Relaxed crystal structures

Li4Fe3Cr3Nb2O16 (Cm), relaxed in r2SCAN+U:
{"group": "Cm", "cell": {"a": 10.197, "b": 5.904, "c": 9.576, "beta": 90.71}, "sites": [["Li", "2a", 0, 0, 0], ["Li", "2a", 0.0006, 0, 0.4996], ["Li", "2a", 0.3316, 0, 0.4103], ["Li", "2a", 0.6645, 0, 0.9131], ["Fe", "2a", 0.8276, 0, 0.229], ["Fe", "4b", 0.4126, 0.2439, 0.7264], ["Cr", "2a", 0.1711, 0, 0.7235], ["Cr", "4b", 0.0861, 0.2549, 0.2234], ["Nb", "2a", 0.3327, 0, 0.0038], ["Nb", "2a", 0.6636, 0, 0.5018], ["O", "2a", 0.1666, 0, 0.1049], ["O", "2a", 0.3328, 0, 0.6146], ["O", "2a", 0.4802, 0, 0.8549], ["O", "2a", 0.5197, 0, 0.3463], ["O", "2a", 0.6663, 0, 0.1166], ["O", "2a", 0.8317, 0, 0.5972], ["O", "2a", 1.0011, 0, 0.314], ["O", "2a", 1.0018, 0, 0.8138], ["O", "4b", 0.0853, 0.249, 0.6016], ["O", "4b", 0.2378, 0.2755, 0.3524], ["O", "4b", 0.2558, 0.2195, 0.8517], ["O", "4b", 0.4181, 0.2472, 0.1]]}

Mn2FeCr3O8 (R-3m), relaxed in r2SCAN+U:
{"group": "R-3m", "cell": {"a": 5.985, "c": 14.698}, "sites": [["Mn", "6c", 0, 0, 0.376], ["Fe", "3a", 0, 0, 0], ["Cr", "9d", 0.5, 0, 0.5], ["O", "6c", 0, 0, 0.2364], ["O", "18h", 0.1497, 0.8503, 0.0891]]}

CrGeO4 (I41md), relaxed in r2SCAN+U:
{"group": "I4_1md", "cell": {"a": 6.211, "c": 5.84}, "sites": [["Cr", "4a", 0, 0, 0], ["Ge", "4a", 0, 0, 0.5004], ["O", "8b", 0, 0.196, 0.7443], ["O", "8b", 0, 0.1977, 0.2532]]}

CrGeO4 (Cmmm), relaxed in r2SCAN+U:
{"group": "Cmmm", "cell": {"a": 6.292, "b": 6.276, "c": 2.88}, "sites": [["Cr", "2a", 0, 0, 0], ["Ge", "2c", 0.5, 0, 0.5], ["O", "4g", 0.3077, 0, 0], ["O", "4j", 0, 0.1958, 0.5]]}

CuCrTeO6 (P42nm), relaxed in r2SCAN+U:
{"group": "P4_2nm", "cell": {"a": 4.537, "c": 9.023}, "sites": [["Cu", "2a", 0, 0, 0], ["Cr", "2a", 0, 0, 0.3313], ["Te", "2a", 0, 0, 0.6657], ["O", "4c", 0.1921, 0.1921, 0.5013], ["O", "4c", 0.1953, 0.1953, 0.8275], ["O", "4c", 0.199, 0.199, 0.1674]]}

CuCrTeO6 (P312), relaxed in r2SCAN+U:
{"group": "P312", "cell": {"a": 4.996, "c": 4.358}, "sites": [["Cu", "1a", 0, 0, 0], ["Cr", "1d", "1/3", "2/3", 0.5], ["Te", "1f", "2/3", "1/3", 0.5], ["O", "6l", 0.3513, 0.0001, 0.2598]]}

Ho3CrO6 (R-3), relaxed in r2SCAN+U:
{"group": "R-3", "cell": {"a": 9.288, "c": 10.598}, "sites": [["Ho", "18f", 0.0426, 0.2676, 0.2018], ["Cr", "3a", 0, 0, 0], ["Cr", "3b", 0, 0, 0.5], ["O", "18f", 0.0281, 0.1844, 0.8859], ["O", "18f", 0.0279, 0.2031, 0.403]]}
